Relaxed point defects in HgCa15O16 (Im-3m)

Each is one defect in a periodic cell, named by the atoms that it adds and removes. Nearby atoms may have rearranged, and its site needn't be the most stable one. Unless it was free, the lattice is the bulk crystal's, which may come from another functional.

Hg in place of one O atom (Ca30Hg3O31, charge -4, atomic moments summing to 1.1 μB), loosely relaxed in r2SCAN:
64
Lattice="0 0 -9.5954 0 9.5954 0 9.5954 0 0" pbc="T T T"
Ca 4.819 0.01 -9.57
Ca 0.008 4.822 -9.574
Hg 0.083 0.09 -9.501
O 4.849 4.853 -7.509
Ca 9.346 2.348 -7.276
Ca 2.347 9.353 -7.273
Hg 2.405 2.399 -7.197
O 7.191 2.401 -7.199
Ca 7.166 4.85 -7.184
O 9.515 4.879 -7.2
O 2.399 7.198 -7.199
Ca 4.847 7.166 -7.182
O 7.196 7.198 -7.2
Ca 9.546 7.227 -7.218
O 4.882 9.513 -7.201
Ca 7.23 9.548 -7.216
Ca 5.035 2.452 -7.127
Ca 2.453 5.045 -7.13
O 9.547 9.54 -6.893
Hg 4.716 4.711 -4.902
Ca 0.014 0.014 -4.765
O 0.002 2.398 -4.795
Ca 7.188 2.412 -4.752
O 7.396 4.81 -4.774
Ca 9.576 4.789 -4.831
Ca 7.176 7.175 -4.785
O 9.583 7.208 -4.793
O 4.808 7.393 -4.777
O 2.397 9.589 -4.787
Ca 4.79 9.575 -4.828
O 7.208 9.584 -4.794
O 4.924 2.107 -4.673
O 2.111 4.925 -4.678
Ca 2.412 7.189 -4.75
Ca 2.479 2.475 -4.561
O 9.586 9.588 -2.585
O 2.398 2.4 -2.401
Ca 4.846 2.405 -2.413
O 7.197 2.401 -2.402
Ca 9.547 2.394 -2.389
Ca 2.405 4.849 -2.414
Ca 7.178 4.815 -2.425
O 9.584 4.811 -2.403
O 2.399 7.198 -2.401
Ca 4.812 7.177 -2.426
O 7.196 7.199 -2.403
Ca 9.581 7.218 -2.381
Ca 2.394 9.548 -2.39
O 4.811 9.583 -2.401
Ca 7.216 9.584 -2.38
O 4.807 4.806 -2.222
Ca 2.324 2.325 -0.241
Ca 7.207 2.388 -0.055
O 9.47 2.695 -0.125
Ca 2.387 7.206 -0.055
O 2.689 9.47 -0.124
O 4.797 2.402 -0.007
O 2.402 4.806 -0.017
Ca 4.786 4.789 -0.041
O 7.185 4.812 -0.012
O 9.586 7.003 -0.027
O 4.812 7.188 -0.013
Ca 7.218 7.22 -0.022
O 6.999 9.586 -0.03

Hg in place of one O atom (Ca30Hg3O31, charge +1, atomic moments summing to 0.8 μB), loosely relaxed in r2SCAN:
64
Lattice="0 0 -9.5954 0 9.5954 0 9.5954 0 0" pbc="T T T"
Hg 1.892 0.007 -9.592
O 4.801 4.797 -7.269
O 4.782 0 -7.189
Ca 0.016 2.372 -7.226
O 2.421 2.386 -7.214
Ca 4.814 2.41 -7.19
O 7.202 2.389 -7.21
O 0.02 4.797 -7.196
Ca 7.219 4.797 -7.182
Ca 0.015 7.222 -7.226
O 2.42 7.211 -7.214
Ca 4.813 7.185 -7.191
O 7.202 7.205 -7.21
O 0.034 0 -7.057
Ca 2.404 4.799 -7.148
Ca 7.177 9.594 -7.149
Ca 2.444 0 -6.94
O 2.43 0 -4.798
Ca 4.853 -0.001 -4.801
O 7.186 -0.001 -4.801
Ca 9.556 0 -4.8
O 4.801 2.331 -4.803
O 0.019 2.404 -4.802
Ca 7.218 2.418 -4.802
Ca 2.403 2.451 -4.801
O 2.341 4.798 -4.801
Hg 4.834 4.797 -4.802
O 7.27 4.797 -4.802
Ca 9.594 4.797 -4.803
Ca 2.403 7.145 -4.801
O 0.019 7.19 -4.802
Ca 7.218 7.176 -4.803
O 4.801 7.264 -4.802
Ca 2.44 9.594 -2.655
Ca 2.402 4.799 -2.454
O 0.029 9.594 -2.544
Ca 7.175 9.594 -2.452
O 4.779 0 -2.413
Ca 0.016 2.373 -2.377
O 2.42 2.386 -2.389
Ca 4.812 2.409 -2.415
O 7.202 2.389 -2.395
O 0.019 4.797 -2.409
Ca 7.217 4.796 -2.423
Ca 0.014 7.22 -2.378
O 2.419 7.21 -2.389
Ca 4.812 7.186 -2.414
O 7.201 7.203 -2.396
O 4.8 4.798 -2.336
Ca 4.804 0.001 -0.003
O 4.782 2.41 -0.005
Ca 7.177 2.447 -0.005
O 0.036 2.539 -0.004
Ca 2.445 2.66 -0.004
O 2.43 4.802 -0.004
Ca 4.853 4.798 -0.005
O 7.186 4.795 -0.005
Ca 9.556 4.797 -0.005
Ca 2.439 6.945 -0.005
O 0.028 7.052 -0.004
Ca 7.175 7.144 -0.005
O 4.779 7.186 -0.005
O 6.908 9.59 -0.008
Hg 9.003 9.589 -0.005

Hg in place of one O atom (Ca30Hg3O31, charge -1, atomic moments summing to 1.1 μB), loosely relaxed in r2SCAN:
64
Lattice="0 0 -9.5954 0 9.5954 0 9.5954 0 0" pbc="T T T"
O 7.019 0.003 -9.578
O 4.754 2.393 -9.554
O 2.389 4.76 -9.554
Ca 4.785 4.79 -9.589
O 7.185 4.791 -9.583
Ca 9.587 4.798 -9.583
O 9.593 7.025 -9.579
O 4.786 7.191 -9.583
Ca 4.793 9.593 -9.581
Hg 0.037 0.043 -9.541
O 4.835 4.84 -7.383
O 4.754 0.029 -7.187
Ca 9.318 2.346 -7.24
Hg 2.386 2.393 -7.19
O 7.189 2.395 -7.188
O 0.024 4.76 -7.187
Ca 7.185 4.844 -7.177
O 2.389 7.191 -7.188
Ca 4.838 7.19 -7.175
O 7.187 7.192 -7.186
Ca 9.536 7.194 -7.197
Ca 2.342 9.321 -7.237
Ca 7.189 9.54 -7.195
Ca 5.06 2.444 -7.14
Ca 2.438 5.06 -7.143
O 9.536 9.54 -6.987
O 2.389 0.029 -4.824
O 7.186 -0.001 -4.79
Ca 9.589 -0.001 -4.785
O 0.024 2.395 -4.823
Hg 4.75 4.755 -4.827
O 7.356 4.786 -4.796
Ca 9.583 4.788 -4.792
Ca 7.173 7.178 -4.771
O 9.59 7.19 -4.79
O 4.781 7.362 -4.795
Ca 4.784 9.589 -4.79
O 4.835 2.2 -4.741
Ca 7.185 2.404 -4.739
O 2.195 4.84 -4.743
Ca 2.399 7.19 -4.739
Ca 2.438 2.443 -4.523
O 9.594 0.003 -2.558
O 2.389 2.395 -2.392
Ca 4.839 2.404 -2.392
O 7.187 2.395 -2.391
Ca 9.536 2.384 -2.388
Ca 2.398 4.844 -2.391
Ca 7.172 4.81 -2.405
O 9.589 4.792 -2.391
O 2.39 7.192 -2.391
Ca 4.805 7.176 -2.405
O 7.188 7.192 -2.389
Ca 9.57 7.209 -2.374
Ca 2.38 9.54 -2.389
O 4.786 9.594 -2.388
Ca 7.203 9.574 -2.373
O 4.78 4.785 -2.22
Ca 2.343 2.349 -0.262
Ca 7.189 2.384 -0.043
O 9.536 2.597 -0.044
Ca 2.379 7.194 -0.043
Ca 7.203 7.208 -0.006
O 2.59 9.541 -0.042

Hg in place of one O atom (Ca30Hg3O31, charge -3, atomic moments summing to 0.5 μB), loosely relaxed in r2SCAN:
64
Lattice="0 0 -9.5954 0 9.5954 0 9.5954 0 0" pbc="T T T"
Ca 4.789 0.017 -9.579
Hg 0.02 0.069 -9.569
O 4.767 2.4 -9.566
Ca 0.008 4.82 -9.593
O 2.401 4.767 -9.568
O 0.006 6.992 -9.594
O 4.896 4.869 -7.48
Ca 9.349 2.329 -7.287
Ca 2.305 9.31 -7.29
O 4.761 0.037 -7.199
Hg 2.418 2.368 -7.187
O 7.207 2.395 -7.201
O 0.031 4.768 -7.2
Ca 7.192 4.853 -7.184
O 2.406 7.173 -7.193
Ca 4.853 7.181 -7.175
O 7.197 7.194 -7.197
Ca 9.541 7.198 -7.216
Ca 7.209 9.541 -7.221
Ca 5.067 2.499 -7.12
Ca 2.477 5.03 -7.124
O 9.52 9.493 -6.944
Hg 4.745 4.792 -4.859
Ca 0.017 0.013 -4.803
O 2.4 0.036 -4.838
Ca 4.781 0.017 -4.819
O 7.199 0.007 -4.805
O 0.034 2.399 -4.832
O 7.413 4.792 -4.799
Ca 9.582 4.787 -4.81
O 0.001 7.193 -4.802
Ca 7.169 7.178 -4.78
O 4.805 7.45 -4.793
O 4.89 2.163 -4.708
Ca 7.194 2.418 -4.744
O 2.122 4.867 -4.703
Ca 2.423 7.18 -4.745
Ca 2.476 2.495 -4.532
O 0.004 9.59 -2.636
O 4.793 0.007 -2.4
O 2.399 2.396 -2.392
Ca 4.854 2.418 -2.407
O 7.2 2.395 -2.397
Ca 9.542 2.379 -2.389
Ca 7.171 4.815 -2.431
O 9.593 4.802 -2.4
Ca 2.417 4.853 -2.408
O 2.401 7.194 -2.402
Ca 4.818 7.178 -2.432
O 7.197 7.196 -2.401
Ca 9.578 7.229 -2.38
Ca 2.38 9.541 -2.392
Ca 7.22 9.574 -2.377
O 4.799 4.793 -2.191
Ca 2.313 2.332 -0.25
Ca 7.213 2.377 -0.057
O 9.521 2.687 -0.084
Ca 2.385 7.198 -0.058
O 2.647 9.494 -0.084
Ca 4.792 4.788 -0.02
O 7.2 4.801 -0.007
O 4.796 7.194 -0.002
Ca 7.216 7.229 -0.021
O 6.953 9.586 -0.005

One Hg vacancy (Ca60Hg3O64, charge -2), relaxed in r2SCAN:
127
Lattice="-9.5954 -9.5954 0 -9.5954 0 -9.5954 0 -9.5954 -9.5954" pbc="T T T"
Ca -11.929 -11.929 -19.189
Ca -19.189 -16.857 -16.857
O -14.392 -14.392 -16.855
Ca -9.597 -11.928 -16.857
Ca -11.928 -9.597 -16.857
O -16.788 -16.788 -16.788
O -11.997 -11.998 -16.788
O -9.595 -9.595 -16.617
O -14.392 -16.854 -14.392
O -16.854 -14.392 -14.392
Hg -14.393 -14.393 -14.393
O -11.932 -14.394 -14.393
Ca -11.99 -11.989 -14.401
O -9.595 -12.004 -14.381
O -14.394 -11.932 -14.394
O -12.003 -9.595 -14.381
Ca -9.595 -9.595 -14.387
O -7.187 -9.596 -14.381
O -9.596 -7.187 -14.381
Ca -7.201 -7.201 -14.401
O -11.997 -16.788 -11.998
Ca -11.99 -14.401 -11.989
O -9.595 -14.381 -12.004
O -16.788 -11.997 -11.997
Ca -14.401 -11.99 -11.99
O -11.994 -11.994 -11.994
Ca -9.594 -11.993 -11.993
O -7.194 -11.996 -11.996
O -14.381 -9.595 -12.004
Ca -11.993 -9.594 -11.993
O -9.595 -9.595 -12.049
Ca -7.197 -9.596 -11.993
O -4.809 -9.595 -12.003
O -11.996 -7.194 -11.997
Ca -9.596 -7.197 -11.993
O -7.196 -7.196 -11.994
Ca -4.789 -7.201 -11.989
O -9.595 -4.809 -12.004
Ca -7.201 -4.789 -11.989
Ca -11.929 -19.189 -11.928
Ca -9.597 -16.857 -11.928
O -14.393 -14.393 -11.931
Ca -19.189 -11.928 -11.928
Ca -16.857 -9.597 -11.928
Ca -11.928 -16.857 -9.597
O -9.595 -16.617 -9.595
O -12.003 -14.381 -9.595
Ca -9.595 -14.387 -9.595
O -7.187 -14.381 -9.596
O -14.381 -12.003 -9.595
Ca -11.993 -11.993 -9.594
O -9.594 -12.049 -9.595
Ca -7.197 -11.993 -9.596
O -4.809 -12.003 -9.596
Ca -16.857 -11.928 -9.597
O -16.617 -9.595 -9.595
Ca -14.387 -9.596 -9.595
O -12.049 -9.594 -9.595
Hg -9.595 -9.595 -9.595
O -7.141 -9.596 -9.596
Ca -4.803 -9.595 -9.595
O -2.573 -9.595 -9.595
O -14.381 -7.187 -9.596
Ca -11.993 -7.197 -9.596
Ca -7.197 -7.197 -9.595
O -4.809 -7.187 -9.594
O -9.596 -7.141 -9.595
O -12.003 -4.809 -9.596
Ca -9.595 -4.803 -9.595
O -7.187 -4.809 -9.595
Ca -4.798 -4.798 -9.595
O -9.595 -2.573 -9.595
Ca -16.857 -9.593 -7.262
O -4.797 -4.797 -7.258
O -9.596 -14.381 -7.187
Ca -7.201 -14.401 -7.201
O -11.996 -11.996 -7.194
Ca -9.596 -11.993 -7.197
O -7.196 -11.994 -7.196
Ca -4.789 -11.989 -7.201
O -14.381 -9.596 -7.187
Ca -11.993 -9.596 -7.197
Ca -7.197 -9.595 -7.197
O -4.809 -9.594 -7.187
Ca -14.401 -7.201 -7.201
O -11.994 -7.196 -7.196
Ca -9.594 -7.197 -7.197
O -7.194 -7.194 -7.194
Ca -4.787 -7.2 -7.2
O -2.401 -7.195 -7.195
Ca -11.989 -4.789 -7.201
O -9.594 -4.809 -7.187
Ca -7.2 -4.787 -7.201
Ca -2.394 -4.808 -7.201
O -7.194 -2.401 -7.195
Ca -4.808 -2.394 -7.201
O -9.596 -9.595 -7.141
O -9.596 -12.003 -4.809
Ca -7.201 -11.989 -4.789
O -12.003 -9.596 -4.809
Ca -9.595 -9.595 -4.803
O -7.187 -9.594 -4.809
Ca -4.797 -9.595 -4.798
O -4.797 -7.258 -4.797
Ca -11.989 -7.201 -4.789
O -9.594 -7.187 -4.809
Ca -7.2 -7.2 -4.787
Ca -2.394 -7.201 -4.808
Ca -9.595 -4.798 -4.798
O -7.258 -4.797 -4.797
Hg -4.797 -4.797 -4.798
O -2.336 -4.798 -4.798
Ca 0.001 -4.798 -4.798
Ca -7.201 -2.394 -4.808
Ca -2.394 -2.394 -4.787
O -4.798 -2.336 -4.798
Ca -4.797 0.001 -4.798
O -9.595 -9.595 -2.573
O -7.194 -7.195 -2.401
Ca -4.808 -7.201 -2.394
Ca -7.201 -4.808 -2.394
Ca -2.394 -4.787 -2.394
Ca -4.787 -2.394 -2.395
O -2.4 -2.401 -2.401
O -4.798 -4.798 -2.337
Ca -7.261 -7.261 0.002
Ca -4.797 -4.798 0

One Ca vacancy (Ca59Hg4O64, charge -2), relaxed in r2SCAN:
127
Lattice="-9.5954 -9.5954 0 -9.5954 0 -9.5954 0 -9.5954 -9.5954" pbc="T T T"
O -14.384 -14.393 -16.897
O -16.796 -16.79 -16.791
Ca -14.403 -16.779 -16.779
Ca -12.012 -14.392 -16.798
Ca -14.403 -12.007 -16.779
O -11.995 -11.994 -16.792
Ca -7.208 -9.587 -16.791
O -9.598 -9.606 -16.741
O -14.384 -16.897 -14.393
Ca -12.012 -16.798 -14.392
O -16.634 -14.392 -14.393
Hg -14.364 -14.392 -14.393
O -11.963 -14.394 -14.394
Ca -9.599 -14.393 -14.393
Ca -12.012 -11.988 -14.394
O -9.599 -12.017 -14.393
O -14.385 -11.887 -14.393
O -11.999 -9.608 -14.393
Ca -9.596 -9.62 -14.393
O -7.194 -9.612 -14.392
O -9.596 -7.371 -14.393
Ca -11.94 -7.146 -14.393
Ca -7.251 -7.149 -14.393
Ca -9.597 -7.131 -12.059
Ca -14.403 -16.778 -12.008
O -11.994 -16.792 -11.994
Ca -12.012 -14.394 -11.988
O -9.599 -14.393 -12.017
O -16.796 -11.996 -11.996
Ca -14.404 -12.006 -12.007
O -11.994 -11.995 -11.995
Ca -9.597 -11.99 -11.99
O -7.2 -11.995 -11.996
O -14.394 -9.592 -11.988
Ca -11.986 -9.588 -11.994
O -9.597 -9.606 -12.046
Ca -7.208 -9.587 -11.995
O -4.8 -9.596 -11.988
O -11.995 -7.195 -11.996
O -7.201 -7.195 -11.995
Ca -11.94 -4.798 -12.045
Ca -7.251 -4.797 -12.041
O -14.385 -14.393 -11.888
O -9.598 -4.798 -11.82
Ca -7.208 -16.791 -9.587
O -9.598 -16.741 -9.607
O -12 -14.392 -9.608
Ca -9.596 -14.393 -9.621
O -7.194 -14.392 -9.613
O -14.394 -11.988 -9.593
Ca -11.987 -11.994 -9.588
O -9.597 -12.045 -9.607
Ca -7.207 -11.994 -9.588
O -4.8 -11.988 -9.597
O -16.719 -9.596 -9.596
Ca -14.397 -9.595 -9.595
O -12.074 -9.594 -9.595
Hg -9.599 -9.595 -9.595
O -7.124 -9.596 -9.596
Ca -4.803 -9.595 -9.595
O -2.48 -9.594 -9.595
Hg -0.003 -9.595 -9.595
O -14.395 -7.202 -9.598
Ca -11.987 -7.196 -9.603
Ca -7.208 -7.196 -9.603
O -4.8 -7.203 -9.594
Ca -2.391 -7.195 -9.587
O -9.598 -7.145 -9.584
O -11.999 -4.798 -9.583
Ca -9.596 -4.797 -9.57
O -7.194 -4.798 -9.578
Ca -4.799 -4.798 -9.594
O -9.597 -2.449 -9.584
Ca -7.207 -2.4 -9.604
O -9.597 -14.392 -7.371
O -4.811 -4.798 -7.296
O -11.995 -11.996 -7.195
O -7.201 -11.995 -7.195
O -14.395 -9.598 -7.202
Ca -11.987 -9.602 -7.196
Ca -7.208 -9.603 -7.197
O -4.8 -9.594 -7.203
Ca -2.391 -9.586 -7.195
O -11.994 -7.195 -7.196
Ca -9.597 -7.201 -7.201
O -7.2 -7.195 -7.195
Ca -4.79 -7.183 -7.183
O -2.4 -7.194 -7.194
O -9.599 -4.798 -7.173
Ca -7.185 -4.797 -7.198
Ca -9.597 -2.394 -7.201
O -7.2 -2.4 -7.195
Ca -4.791 -2.414 -7.181
Ca -11.94 -14.392 -7.146
Ca -7.251 -14.393 -7.149
Ca -9.597 -12.059 -7.131
O -9.598 -9.584 -7.145
Ca -0.002 -7.13 -7.13
Ca -11.94 -12.045 -4.798
Ca -7.251 -12.04 -4.798
O -9.598 -11.82 -4.798
O -11.999 -9.582 -4.798
Ca -9.596 -9.57 -4.797
O -7.194 -9.578 -4.799
Ca -4.799 -9.594 -4.798
O -4.81 -7.296 -4.798
O -9.599 -7.173 -4.798
Ca -7.185 -7.198 -4.797
O -7.243 -4.797 -4.797
Hg -4.822 -4.798 -4.798
O -2.549 -4.798 -4.798
Ca -7.185 -2.397 -4.798
O -4.812 -2.3 -4.797
Ca -4.799 -0.001 -4.797
Ca -0.002 -2.465 -2.465
O -9.597 -9.584 -2.45
Ca -7.207 -9.604 -2.4
Ca -9.597 -7.201 -2.394
O -7.2 -7.195 -2.4
Ca -4.791 -7.181 -2.414
Ca -7.185 -4.798 -2.397
Ca -4.79 -2.412 -2.413
O -2.4 -2.401 -2.401
Ca -2.391 -0.009 -2.4
O -4.811 -4.797 -2.3
Ca -4.799 -4.797 -0.001
Ca -2.391 -2.4 -0.009
